Relaxed surfaces of InAl3P4 (Pmn21)

Miller indices refer to the conventional cell with roughly a = 7.9 Å, b = 6.8 Å, c = 6.5 Å. A slab's termination, or an adsorbate's site, needn't be the most stable one. Unless it was free, the lattice is the bulk crystal's, which may come from another functional.

A (010) slab (12 Al, 4 In and 16 P atoms), relaxed in r2SCAN:
32
Lattice="6.4732 0 0 0 7.8752 0 0 0 25.7572" pbc="T T F"
P 3.797 0 6.989
P 4.035 3.938 7.112
In 6.139 0 7.654
Al 6.184 3.938 7.778
Al 3.349 1.969 8.245
Al 3.349 5.906 8.245
P 0.924 2.056 8.395
P 0.924 5.82 8.395
P 4.141 1.874 10.517
P 4.141 6.001 10.517
Al 0.047 1.971 10.634
Al 0.047 5.904 10.634
P 0.916 0 11.628
Al 3.302 0 11.676
In 3.297 3.938 11.723
P 0.732 3.938 11.791
In 0.06 0 14.035
P 3.969 0 13.966
Al 0.066 3.938 14.081
P 4.153 3.938 14.129
Al 3.283 1.967 15.123
Al 3.283 5.909 15.123
P 0.905 2.064 15.24
P 0.905 5.812 15.24
P 4.16 1.882 17.363
P 4.16 5.993 17.363
Al 0.112 1.969 17.512
Al 0.112 5.906 17.512
Al 2.947 0 17.979
In 2.902 3.938 18.104
P 0.799 0 18.645
P 0.561 3.938 18.768

A (010) slab (12 Al, 4 In and 16 P atoms), relaxed in r2SCAN:
32
Lattice="6.4732 0 0 0 7.8752 0 0 0 25.7983" pbc="T T F"
P 4.035 1.87 6.98
P 4.035 6.005 6.98
Al 6.159 1.937 7.717
Al 6.159 5.939 7.717
P 0.92 0 8.203
Al 3.363 0 8.225
In 3.349 3.938 8.265
P 0.738 3.938 8.393
P 3.944 0 10.568
In 0.03 0 10.665
Al 0.034 3.938 10.697
P 4.132 3.938 10.739
Al 3.301 1.963 11.756
P 0.918 2.07 11.827
P 0.918 5.805 11.827
Al 3.301 5.912 11.756
P 4.155 1.868 13.971
Al 0.065 1.975 14.043
Al 0.065 5.901 14.043
P 4.155 6.007 13.971
P 0.895 0 15.059
Al 3.271 0 15.102
In 3.266 3.938 15.134
P 0.708 3.938 15.23
P 3.975 0 17.406
In 0.112 0 17.534
Al 0.127 3.938 17.573
P 4.156 3.938 17.596
Al 2.922 2.001 18.081
Al 2.922 5.874 18.081
P 0.798 2.067 18.818
P 0.798 5.808 18.818

A (100) slab (12 Al, 4 In and 16 P atoms), relaxed in r2SCAN with the first 16 atoms held:
32
Lattice="6.4732 0 0 0 6.8119 0 0 0 28.2194" pbc="T T F"
P 0.862 2.323 11.108
Al 3.24 2.284 11.211
Al 0.003 4.528 11.199
P 4.098 4.489 11.303
P 3.906 1.103 13.174
In 6.463 1.127 13.174
P 0.857 5.541 13.174
Al 3.235 5.637 13.174
P 4.098 4.489 15.045
Al 3.24 2.284 15.137
Al 0.003 4.528 15.149
P 0.862 2.323 15.241
Al 6.472 1.175 17.112
P 4.093 1.271 17.112
P 0.67 5.709 17.112
In 3.227 5.685 17.112
P 4.069 4.578 6.995
P 0.83 2.228 7.177
Al 3.024 2.672 7.721
Al 6.217 4.18 7.721
Al 0.042 1.216 9.157
P 4.109 1.261 9.245
P 0.678 5.719 9.24
In 3.256 5.663 9.16
P 0.859 2.325 18.999
Al 3.246 2.251 19.135
Al 0.032 4.547 19.123
P 4.104 4.474 19.209
Al 2.967 5.966 20.594
In 6.207 0.782 20.665
P 3.817 1.208 21.173
P 0.817 5.417 21.169

A (110) slab (12 Al, 4 In and 16 P atoms), relaxed in r2SCAN:
32
Lattice="6.4732 0 0 0 10.4126 0 0 0 23.7726" pbc="T T F"
P 0.623 2.328 7.049
P 4.106 10.195 7.494
In 2.998 1.994 7.642
Al 6.254 0.411 7.997
P 0.84 5.991 8.311
Al 0.125 3.811 8.83
P 4.177 3.79 9.002
Al 2.995 5.796 8.971
P 0.912 9.549 9.61
Al 3.311 9.663 9.644
Al 0.088 7.343 10.071
P 4.162 7.486 10.052
P 0.927 3.085 10.97
Al 3.316 2.958 11.093
In 0.058 0.722 11.438
P 3.96 0.691 11.458
P 0.723 6.744 12.315
In 3.295 6.713 12.335
Al 0.08 4.477 12.679
P 4.164 4.35 12.803
Al 3.325 0.091 13.701
P 0.926 10.361 13.72
Al 0.074 8.184 14.128
P 4.149 8.298 14.163
Al 6.232 1.639 14.802
P 0.941 3.644 14.77
Al 3.361 3.624 14.943
P 4.077 1.443 15.461
Al 3.017 7.024 15.775
In 6.235 5.441 16.131
P 0.869 7.652 16.278
P 3.86 5.106 16.723

A (120) slab (24 Al, 8 In and 32 P atoms), relaxed in r2SCAN:
64
Lattice="6.4732 0 0 0 17.1604 0 0 0 26.2505" pbc="T T F"
P 4.091 1.274 7.102
P 0.867 3.684 7.32
Al 6.265 1.698 7.692
P 4.095 7.963 7.715
Al 3.051 3.176 7.851
P 0.627 10.506 8.079
Al 6.24 8.394 8.4
In 3.023 10.043 8.544
P 3.826 14.806 8.489
Al 3.353 17.086 8.91
P 0.932 0.109 8.971
In 6.177 15.074 9.108
Al 0.072 4.503 9.381
P 4.144 4.589 9.362
P 0.903 6.727 9.595
Al 3.303 6.797 9.599
Al 0.042 11.281 10.225
P 4.13 11.38 10.387
Al 3.291 13.626 10.453
P 0.907 13.462 10.614
P 4.147 0.788 11.017
Al 0.06 0.919 11.062
P 0.725 3.196 11.308
In 3.293 3.17 11.33
P 3.951 7.672 11.748
In 0.044 7.67 11.838
Al 3.291 9.948 12.112
P 0.906 10.059 12.078
P 4.146 14.516 12.503
Al 0.051 14.409 12.631
P 0.92 16.632 12.741
Al 3.306 16.695 12.834
Al 0.07 4.079 13.417
P 4.157 4.143 13.51
Al 3.287 6.365 13.62
P 0.909 6.259 13.748
Al 0.054 10.826 14.138
P 4.142 10.716 14.173
In 3.281 13.104 14.413
P 0.714 13.103 14.502
In 0.057 0.444 14.921
P 3.961 0.418 14.942
Al 3.296 2.695 15.189
P 0.91 2.826 15.234
P 4.143 7.312 15.636
Al 0.054 7.149 15.797
P 0.894 9.395 15.864
Al 3.279 9.494 16.025
Al 0.066 13.978 16.652
P 4.139 14.047 16.656
P 0.908 16.185 16.889
Al 3.308 16.272 16.869
In 2.94 5.701 17.142
P 4.168 3.505 17.279
Al 0.116 3.688 17.341
In 6.259 10.732 17.707
P 0.589 5.969 17.761
Al 3.004 12.381 17.851
P 3.864 10.268 18.171
Al 6.288 0.438 18.4
P 0.858 12.811 18.536
Al 3.028 1.916 18.558
P 4.103 17.091 18.931
P 0.855 2.34 19.149
